Relaxed structures: I4/mmm Ba2SnO4(001) on I41/amd CaCrO4(101)

6 cells of Ba2SnO4(001) on 3 of CaCrO4(101), with [1-10] along [1-1-1]; the film is strained by +3.9% and −3.4% in the plane and +0.1% along its normal. The learned potential PET-MAD placed the film on the substrate, for up to three pairs of terminations. DFT then relaxed up to 6 Å on each side of the interface, with the rest of the substrate held and the rest of the film rigid, and the same atoms of each slab alone.

The interface (36 Ba, 24 Ca, 24 Cr, 168 O and 18 Sn atoms), relaxed in r2SCAN+rVV10:
270
Lattice="5.9858 0 0 -1.0817 17.2747 0 0 0 50.4" pbc="T T F"
Ca 0.833 0.633 6.798
O 5.141 2.215 6.773
O 3.517 4.336 6.767
Ca 2.468 6.391 6.798
O 0.79 7.973 6.773
O 5.152 10.094 6.767
Ca 4.102 12.15 6.798
O 2.425 13.731 6.773
O 0.801 15.853 6.767
O 0.614 5 7.29
O 2.249 10.758 7.29
O 3.884 16.516 7.29
O 2.549 1.915 7.436
O 4.184 7.673 7.436
O -0.167 13.431 7.436
Cr 3.867 2.924 7.504
Cr -0.484 8.682 7.504
Cr 1.15 14.44 7.504
Cr 0.825 5.148 8.884
Cr 2.46 10.907 8.884
Cr 4.094 16.665 8.884
O 0.512 0.386 9.018
O 2.146 6.144 9.018
O 3.781 11.903 9.018
O 4.126 3.127 9.116
O -0.225 8.885 9.116
O 1.409 14.643 9.116
O 3.856 0.032 9.611
O 1.078 3.697 9.601
O 5.49 5.791 9.611
O 2.713 9.456 9.601
O 1.139 11.549 9.611
O 4.348 15.214 9.601
Ca 2.226 1.683 9.991
Ca 3.861 7.441 9.991
Ca -0.49 13.2 9.991
Ca 5.16 3.901 11.167
Ca 0.809 9.659 11.167
Ca 2.444 15.417 11.167
O 0.291 1.861 11.598
O 3.505 5.53 11.598
O 1.926 7.619 11.598
O 5.139 11.288 11.598
O 3.561 13.378 11.598
O 0.788 17.046 11.598
O 3.284 2.482 11.922
O 4.919 8.24 11.922
O 0.568 13.998 11.922
O 0.871 5.181 12.266
O 2.505 10.939 12.266
O 4.14 16.697 12.266
Cr 0.553 0.418 12.361
Cr 2.188 6.176 12.361
Cr 3.822 11.934 12.361
Cr 3.546 2.679 13.543
Cr 5.181 8.438 13.543
Cr 0.83 14.196 13.543
O 4.863 3.674 13.637
O 0.512 9.433 13.637
O 2.147 15.191 13.637
O 0.815 0.616 13.981
O 2.45 6.374 13.981
O 4.084 12.132 13.981
O 3.808 1.236 14.305
O 2.229 3.325 14.305
O 5.442 6.994 14.305
O 3.864 9.084 14.305
O 1.091 12.752 14.305
O -0.487 14.842 14.305
Ca 0.553 4.941 14.724
Ca 2.188 10.699 14.724
Ca 3.822 16.457 14.724
Ca 1.911 1.444 15.906
Ca 3.546 7.202 15.906
Ca -0.805 12.961 15.906
O 0.235 3.06 16.325
O 4.642 5.149 16.325
O 1.87 8.818 16.325
O 0.291 10.907 16.325
O 3.505 14.576 16.325
O 1.926 16.666 16.325
O 0.015 0.011 16.649
O 1.649 5.769 16.649
O 3.284 11.527 16.649
O 3.587 2.711 16.993
O 5.222 8.469 16.993
O 0.871 14.227 16.993
Cr 4.904 3.706 17.088
Cr 0.553 9.464 17.088
Cr 2.188 15.222 17.088
Cr 0.277 0.209 18.27
Cr 1.911 5.967 18.27
Cr 3.546 11.725 18.27
O 1.593 1.204 18.365
O 3.228 6.962 18.365
O 4.863 12.72 18.365
O 5.166 3.904 18.709
O 0.815 9.662 18.709
O 2.45 15.42 18.709
O 4.945 0.855 19.033
O 2.173 4.524 19.033
O 0.594 6.613 19.033
O 3.808 10.282 19.033
O 2.229 12.371 19.033
O -0.543 16.04 19.033
Ca 4.896 8.214 19.436
Ca 3.291 2.476 19.457
Ca 0.576 14.007 19.519
Ca 0.24 4.693 20.633
Ca 1.917 10.512 20.562
Ca 3.566 16.226 20.68
O 2.972 0.593 21.023
O 4.511 6.281 21.008
O 0.223 12.102 20.991
O 1.44 2.72 21.057
O 4.7 14.216 21.143
O 3.122 8.484 21.185
O 0.188 8.86 21.288
O 4.406 3.205 21.469
O 1.854 6.12 21.623
O 3.596 11.742 21.604
O 1.742 14.793 21.556
O 0.351 0.31 21.681
Cr 1.686 1.267 21.781
Cr 3.258 6.97 21.81
Cr 4.913 12.718 21.798
Cr 0.334 9.25 22.863
O 1.407 10.493 22.96
Cr 4.423 3.474 23.092
Cr 2.022 14.982 23.168
O 5.675 4.543 23.327
O 3.314 16.015 23.251
O 1.955 1.441 23.379
O 3.521 6.994 23.42
O 5.141 12.746 23.399
O 4.913 9.688 23.537
O 3.021 4.131 23.566
O 0.908 8.06 23.799
O 4.791 2.093 23.93
Ca 1.347 5.904 23.932
Ca 3.327 11.142 23.887
O 2.352 13.54 23.868
O 0.715 15.697 23.886
Ca 0.149 0.138 24.034
O 0.615 6.238 26.049
O 3.255 10.075 26.051
O 0.664 0.697 26.187
Ba 3.546 0.911 26.205
Ba 0.497 3.54 26.21
Ba 3.714 6.498 26.203
Ba 0.265 9.77 26.216
O 3.739 3.815 26.265
O 0.064 12.445 26.389
Ba -0.085 15.124 26.429
O 3 15.417 26.395
Ba 3.011 12.72 26.522
O 1.933 8.101 27.812
O 4.925 8.108 27.948
O 2.157 2.352 28.096
Sn 0.577 6.623 28.11
Sn 3.265 9.579 28.113
O 5.193 2.292 28.244
Sn 0.776 0.885 28.306
Sn 3.638 3.774 28.261
O 2.137 5.247 28.297
O 5.111 5.219 28.307
O 1.679 10.984 28.331
O 1.291 16.778 28.301
O 4.684 10.95 28.423
Sn 0.078 12.413 28.398
O 1.488 13.894 28.373
Sn 2.892 15.38 28.404
O 4.463 13.857 28.451
O 4.35 16.724 28.571
Ba 3.512 6.699 30.14
Ba 0.667 3.803 30.184
O 0.562 6.794 30.198
O 3.222 9.366 30.209
Ba 0.301 9.474 30.167
Ba 3.776 0.955 30.25
O 3.619 3.734 30.313
Ba 3.07 12.382 30.269
Ba -0.064 15.315 30.29
O 0.907 1.037 30.371
O 0.131 12.4 30.427
O 2.798 15.329 30.438
O 3.824 0.908 32.846
O 0.651 3.787 32.846
O 3.464 6.666 32.846
O 0.29 9.545 32.846
O 3.103 12.424 32.846
O -0.07 15.303 32.846
Ba 0.832 0.909 32.969
Ba 3.644 3.789 32.969
Ba 0.471 6.668 32.969
Ba 3.284 9.547 32.969
Ba 0.11 12.426 32.969
Ba 2.923 15.305 32.969
Sn 3.824 0.908 34.917
O 2.237 2.349 34.917
O 5.231 2.348 34.918
Sn 0.651 3.788 34.917
O 2.058 5.227 34.918
O 5.05 5.228 34.917
Sn 3.464 6.667 34.917
O 1.877 8.107 34.917
O 4.871 8.106 34.918
Sn 0.291 9.546 34.917
O 1.698 10.985 34.918
O 4.689 10.986 34.917
Sn 3.103 12.425 34.917
O 1.516 13.865 34.917
O 4.51 13.864 34.918
Sn -0.07 15.304 34.917
O 1.337 16.743 34.918
O 4.329 16.744 34.917
Ba 0.832 0.91 36.865
Ba 3.645 3.789 36.865
Ba 0.472 6.668 36.865
Ba 3.284 9.547 36.865
Ba 0.111 12.426 36.865
Ba 2.924 15.305 36.865
O 3.825 0.908 36.989
O 0.651 3.788 36.989
O 3.464 6.667 36.989
O 0.291 9.546 36.989
O 3.103 12.425 36.989
O -0.07 15.304 36.989
O 0.833 0.91 39.481
O 3.645 3.789 39.481
O 0.472 6.668 39.481
O 3.285 9.548 39.481
O 0.112 12.427 39.481
O 2.924 15.306 39.481
Ba 3.822 0.909 39.607
Ba 0.648 3.789 39.607
Ba 3.461 6.668 39.607
Ba 0.288 9.547 39.607
Ba 3.1 12.426 39.607
Ba -0.073 15.305 39.607
O 2.239 2.349 41.537
O 5.051 5.228 41.537
O 1.878 8.107 41.537
O 4.691 10.986 41.537
O 1.518 13.865 41.537
O 4.33 16.744 41.537
Sn 0.832 0.909 41.551
O 5.23 2.349 41.558
Sn 3.645 3.788 41.551
O 2.057 5.228 41.558
Sn 0.472 6.668 41.551
O 4.87 8.107 41.558
Sn 3.284 9.547 41.551
O 1.696 10.986 41.558
Sn 0.111 12.426 41.551
O 4.509 13.866 41.558
Sn 2.924 15.305 41.551
O 1.336 16.745 41.558
Ba 3.83 0.91 43.49
Ba 0.656 3.789 43.49
Ba 3.469 6.668 43.49
Ba 0.296 9.547 43.49
Ba 3.108 12.426 43.49
Ba -0.065 15.305 43.49
O 0.831 0.909 43.589
O 3.643 3.788 43.589
O 0.47 6.667 43.589
O 3.283 9.546 43.589
O 0.11 12.425 43.589
O 2.922 15.304 43.589

The strained slab of I4/mmm Ba2SnO4(001) alone (36 Ba, 72 O and 18 Sn atoms), relaxed in r2SCAN+rVV10:
126
Lattice="5.9858 0 0 -1.0817 17.2747 0 0 0 30.72" pbc="T T F"
O 0.754 0.872 6.683
O 3.744 3.808 6.683
O 0.393 6.631 6.682
O 3.384 9.567 6.683
O 0.033 12.389 6.683
O 3.02 15.325 6.683
Ba 3.878 0.891 6.794
Ba 0.621 3.793 6.794
Ba 3.517 6.649 6.793
Ba 0.26 9.552 6.793
Ba 3.156 12.408 6.794
Ba -0.097 15.309 6.794
Sn 0.843 0.902 8.72
O 2.249 2.341 8.659
O 5.242 2.341 8.741
Sn 3.655 3.78 8.719
O 2.069 5.22 8.685
Sn 0.483 6.66 8.718
O 1.889 8.099 8.658
O 4.881 8.099 8.74
Sn 3.294 9.539 8.719
O 1.708 10.979 8.686
Sn 0.122 12.418 8.719
O 1.528 13.857 8.66
O 4.521 13.857 8.739
Sn 2.934 15.297 8.719
O 1.348 16.737 8.688
O 5.062 5.22 8.808
O 4.701 10.978 8.808
O 4.341 16.736 8.809
Ba 3.82 0.905 10.672
Ba 0.677 3.778 10.672
Ba 3.459 6.663 10.671
Ba 0.316 9.536 10.671
Ba 3.099 12.421 10.672
Ba -0.045 15.294 10.672
O 0.897 0.922 10.788
O 3.601 3.76 10.788
O 0.537 6.68 10.787
O 3.24 9.518 10.787
O 0.176 12.438 10.788
O 2.881 15.275 10.788
O 3.835 0.9 13.288
O 0.662 3.779 13.288
O 3.474 6.658 13.288
O 0.301 9.538 13.288
O 3.114 12.417 13.288
O -0.059 15.296 13.288
Ba 0.842 0.902 13.41
Ba 3.655 3.781 13.41
Ba 0.482 6.66 13.41
Ba 3.294 9.539 13.41
Ba 0.121 12.418 13.41
Ba 2.934 15.297 13.41
Sn 3.835 0.901 15.359
O 2.248 2.341 15.359
O 5.242 2.34 15.359
Sn 0.662 3.78 15.359
O 2.069 5.219 15.359
O 5.061 5.22 15.359
Sn 3.474 6.659 15.359
O 1.888 8.099 15.359
O 4.882 8.098 15.359
Sn 0.301 9.538 15.359
O 1.708 10.978 15.359
O 4.7 10.978 15.359
Sn 3.114 12.418 15.359
O 1.527 13.857 15.359
O 4.521 13.857 15.359
Sn -0.059 15.297 15.359
O 1.348 16.736 15.359
O 4.34 16.737 15.359
Ba 0.843 0.902 17.307
Ba 3.656 3.781 17.307
Ba 0.483 6.66 17.307
Ba 3.295 9.539 17.307
Ba 0.122 12.418 17.307
Ba 2.935 15.298 17.307
O 3.835 0.901 17.431
O 0.662 3.78 17.431
O 3.475 6.659 17.431
O 0.301 9.538 17.431
O 3.114 12.418 17.431
O -0.059 15.297 17.431
O 0.843 0.903 19.922
O 3.656 3.782 19.922
O 0.483 6.661 19.922
O 3.295 9.54 19.922
O 0.122 12.419 19.922
O 2.935 15.298 19.922
Ba 3.832 0.902 20.049
Ba 0.659 3.781 20.049
Ba 3.472 6.66 20.049
Ba 0.299 9.539 20.049
Ba 3.111 12.418 20.049
Ba -0.062 15.298 20.049
Sn 0.843 0.902 21.992
O 2.249 2.341 21.979
O 5.241 2.342 22
Sn 3.655 3.781 21.992
O 2.068 5.221 22
O 5.062 5.22 21.979
Sn 0.482 6.66 21.992
O 1.889 8.1 21.979
O 4.88 8.1 22
Sn 3.295 9.539 21.992
O 1.707 10.979 22
O 4.702 10.979 21.979
Sn 0.122 12.418 21.992
O 1.528 13.858 21.979
O 4.52 13.858 22
Sn 2.934 15.297 21.992
O 1.347 16.737 22
O 4.341 16.737 21.979
Ba 3.84 0.902 23.931
Ba 0.667 3.781 23.931
Ba 3.48 6.661 23.931
Ba 0.307 9.54 23.931
Ba 3.119 12.419 23.931
Ba -0.054 15.298 23.931
O 0.842 0.901 24.03
O 3.654 3.78 24.03
O 0.481 6.659 24.03
O 3.294 9.538 24.03
O 0.121 12.418 24.03
O 2.933 15.297 24.03

The interface (36 Ba, 24 Ca, 24 Cr, 168 O and 18 Sn atoms), relaxed in r2SCAN+rVV10:
270
Lattice="5.9858 0 0 -1.0817 17.2747 0 0 0 53.76" pbc="T T F"
O 0.508 4.912 6.678
O 2.143 10.671 6.678
O 3.778 16.429 6.678
Cr 0.782 5.115 8.211
Cr 2.417 10.874 8.211
Cr 4.052 16.632 8.211
O 0.438 0.337 8.405
O 2.073 6.095 8.405
O 3.708 11.854 8.405
O 3.777 -0.001 8.98
O 1.036 3.635 8.978
O 5.411 5.757 8.98
O 2.671 9.393 8.978
O 1.06 11.515 8.98
O 4.306 15.151 8.978
Ca 2.052 1.549 9.385
Ca 3.687 7.307 9.385
Ca -0.665 13.065 9.385
Ca 5.25 3.968 10.605
Ca 0.899 9.726 10.605
Ca 2.534 15.484 10.605
O 0.259 1.831 11.006
O 3.468 5.504 11.008
O 1.893 7.589 11.006
O 5.103 11.262 11.008
O 3.528 13.347 11.006
O 0.752 17.021 11.008
O 3.294 2.49 11.274
O 4.929 8.248 11.274
O 0.578 14.006 11.274
O 0.862 5.171 11.687
O 2.497 10.93 11.687
O 4.131 16.688 11.687
Cr 0.533 0.401 11.751
Cr 2.167 6.16 11.751
Cr 3.802 11.918 11.751
Cr 3.53 2.668 12.897
Cr 5.165 8.426 12.897
Cr 0.814 14.184 12.897
O 4.832 3.653 13.014
O 0.481 9.411 13.014
O 2.116 15.169 13.014
O 0.815 0.616 13.341
O 2.45 6.374 13.341
O 4.084 12.132 13.341
O 3.808 1.236 13.665
O 2.229 3.325 13.665
O 5.442 6.994 13.665
O 3.864 9.084 13.665
O 1.091 12.752 13.665
O -0.487 14.842 13.665
Ca 0.553 4.941 14.084
Ca 2.188 10.699 14.084
Ca 3.822 16.457 14.084
Ca 1.911 1.444 15.266
Ca 3.546 7.202 15.266
Ca -0.805 12.961 15.266
O 0.235 3.06 15.685
O 4.642 5.149 15.685
O 1.87 8.818 15.685
O 0.291 10.907 15.685
O 3.505 14.576 15.685
O 1.926 16.666 15.685
O 0.015 0.011 16.009
O 1.649 5.769 16.009
O 3.284 11.527 16.009
O 3.587 2.711 16.353
Cr 4.904 3.706 16.448
O 5.222 8.469 16.353
Cr 0.553 9.464 16.448
O 0.871 14.227 16.353
Cr 2.188 15.222 16.448
Cr 0.277 0.209 17.63
Cr 1.911 5.967 17.63
Cr 3.546 11.725 17.63
O 1.593 1.204 17.724
O 3.228 6.962 17.724
O 4.863 12.72 17.724
O 5.166 3.904 18.068
O 0.815 9.662 18.068
O 2.45 15.42 18.068
O 4.945 0.855 18.392
O 2.173 4.524 18.392
O 0.594 6.613 18.392
O 3.808 10.282 18.392
O 2.229 12.371 18.392
O -0.543 16.04 18.392
Ca 3.269 2.47 18.811
Ca 4.904 8.229 18.811
Ca 0.553 13.987 18.811
Ca 0.277 4.732 19.993
Ca 1.911 10.49 19.993
Ca 3.546 16.248 19.993
O 2.952 0.589 20.412
O 1.373 2.679 20.412
O 4.586 6.347 20.412
O 3.007 8.437 20.412
O 0.235 12.106 20.412
O 4.642 14.195 20.412
O 4.366 3.299 20.736
O 0.015 9.057 20.736
O 1.649 14.815 20.736
O 0.341 0.256 21.052
O 1.981 6.024 21.079
O 3.617 11.778 21.07
Cr 1.645 1.244 21.171
Cr 3.29 7.009 21.185
Cr 4.923 12.766 21.181
Cr 4.641 3.516 22.324
Cr 0.306 9.275 22.323
Cr 1.935 15.025 22.323
O -0.04 4.51 22.398
O 1.613 10.264 22.383
O 3.249 16.003 22.379
O 1.861 1.413 22.811
O 3.53 7.188 22.82
O 5.155 12.941 22.819
O 4.912 2.081 23.078
O 3.325 4.158 23.075
O 0.583 7.851 23.106
O 5 9.933 23.105
O 2.202 13.596 23.098
O 0.64 15.684 23.099
Ca 1.57 5.716 23.44
Ca 3.213 11.471 23.428
Ca 4.837 17.224 23.415
Ca 3.097 2.353 24.609
Ca 4.81 8.151 24.666
Ca 0.43 13.896 24.651
O 4.068 0.231 25.009
O 1.366 3.896 25.125
O 3.037 9.666 25.104
O 4.632 15.415 25.124
O -0.222 6.037 25.156
O 1.439 11.783 25.153
O 4.699 3.575 25.684
Cr 0.015 4.54 25.882
O 0.434 9.336 25.883
Cr 1.737 10.329 25.929
O 1.995 15.097 25.857
Cr 3.295 16.102 25.869
O 0.284 4.711 27.446
O 3.66 16.503 27.367
O 2.157 10.589 27.452
O 1.584 0.597 29.718
O 4.138 3.336 29.737
O 1.261 6.387 29.749
O 3.851 9.025 29.716
Ba 0.991 9.142 29.72
Ba 3.64 12.023 29.737
O 0.804 12.168 29.723
O 3.432 14.763 29.744
Ba 4.416 0.541 29.776
Ba 1.314 3.411 29.763
Ba 4.103 6.255 29.778
Ba 0.608 14.912 29.762
O -0.291 4.838 31.628
O 5.319 10.595 31.618
O 4.954 16.354 31.62
Sn 1.463 0.521 31.746
O -0.115 1.965 31.723
O -0.473 7.706 31.741
Sn 3.931 9.145 31.741
O 2.327 10.591 31.712
Sn 0.727 12.04 31.746
Sn 4.279 3.395 31.762
O 2.702 4.842 31.781
Sn 1.119 6.284 31.768
O 5.141 13.478 31.757
Sn 3.556 14.9 31.76
O 1.963 16.342 31.753
O 2.878 1.95 31.913
O 2.525 7.718 31.921
O 2.144 13.464 31.91
Ba 4.481 0.505 33.69
Ba 1.266 3.402 33.693
Ba 4.129 6.269 33.699
Ba 0.909 9.17 33.684
Ba 3.751 12.015 33.685
Ba 0.542 14.922 33.693
O 1.383 0.464 33.814
O 4.366 3.444 33.824
O 1.034 6.226 33.83
O 3.994 9.217 33.812
O 0.675 11.967 33.815
O 3.623 14.967 33.824
O 4.459 0.515 36.318
O 1.286 3.394 36.318
O 4.099 6.273 36.318
O 0.925 9.152 36.318
O 3.738 12.031 36.318
O 0.565 14.91 36.318
Ba 1.467 0.516 36.44
Ba 4.279 3.395 36.44
Ba 1.106 6.275 36.44
Ba 3.919 9.154 36.44
Ba 0.746 12.033 36.44
Ba 3.558 14.912 36.44
Sn 4.46 0.515 38.389
O -0.119 1.955 38.389
O 2.873 1.955 38.389
Sn 1.286 3.394 38.389
O -0.3 4.835 38.389
O 2.693 4.834 38.389
Sn 4.099 6.274 38.389
O -0.48 7.713 38.389
O 2.512 7.714 38.389
Sn 0.926 9.153 38.389
O -0.661 10.593 38.389
O 2.333 10.592 38.389
Sn 3.738 12.032 38.389
O -0.84 13.471 38.389
O 2.151 13.472 38.389
Sn 0.565 14.911 38.389
O -1.022 16.351 38.389
O 1.972 16.35 38.389
Ba 1.467 0.516 40.337
Ba 4.28 3.396 40.337
Ba 1.107 6.275 40.337
Ba 3.92 9.154 40.337
Ba 0.746 12.033 40.337
Ba 3.559 14.912 40.337
O 4.46 0.515 40.461
O 1.287 3.394 40.461
O 4.099 6.274 40.461
O 0.926 9.153 40.461
O 3.739 12.032 40.461
O 0.565 14.911 40.461
O 1.468 0.517 42.952
O 4.28 3.396 42.952
O 1.107 6.275 42.952
O 3.92 9.154 42.952
O 0.747 12.033 42.952
O 3.559 14.913 42.952
Ba 4.457 0.516 43.078
Ba 1.284 3.396 43.078
Ba 4.096 6.275 43.078
Ba 0.923 9.154 43.078
Ba 3.736 12.033 43.078
Ba 0.562 14.912 43.078
Sn 1.467 0.516 45.022
O -0.12 1.956 45.029
O 2.874 1.956 45.009
Sn 4.28 3.395 45.022
O -0.299 4.835 45.009
O 2.692 4.835 45.029
Sn 1.107 6.274 45.022
O -0.481 7.714 45.029
O 2.513 7.714 45.009
Sn 3.919 9.154 45.022
O -0.66 10.593 45.009
O 2.332 10.593 45.029
Sn 0.746 12.033 45.022
O -0.842 13.472 45.029
O 2.153 13.472 45.009
Sn 3.559 14.912 45.022
O -1.02 16.351 45.009
O 1.971 16.352 45.029
Ba 4.465 0.517 46.962
Ba 1.292 3.396 46.962
Ba 4.104 6.275 46.962
Ba 0.931 9.154 46.962
Ba 3.744 12.033 46.962
Ba 0.571 14.912 46.962
O 1.466 0.515 47.06
O 4.279 3.394 47.06
O 1.106 6.274 47.06
O 3.918 9.153 47.06
O 0.745 12.032 47.06
O 3.557 14.911 47.06
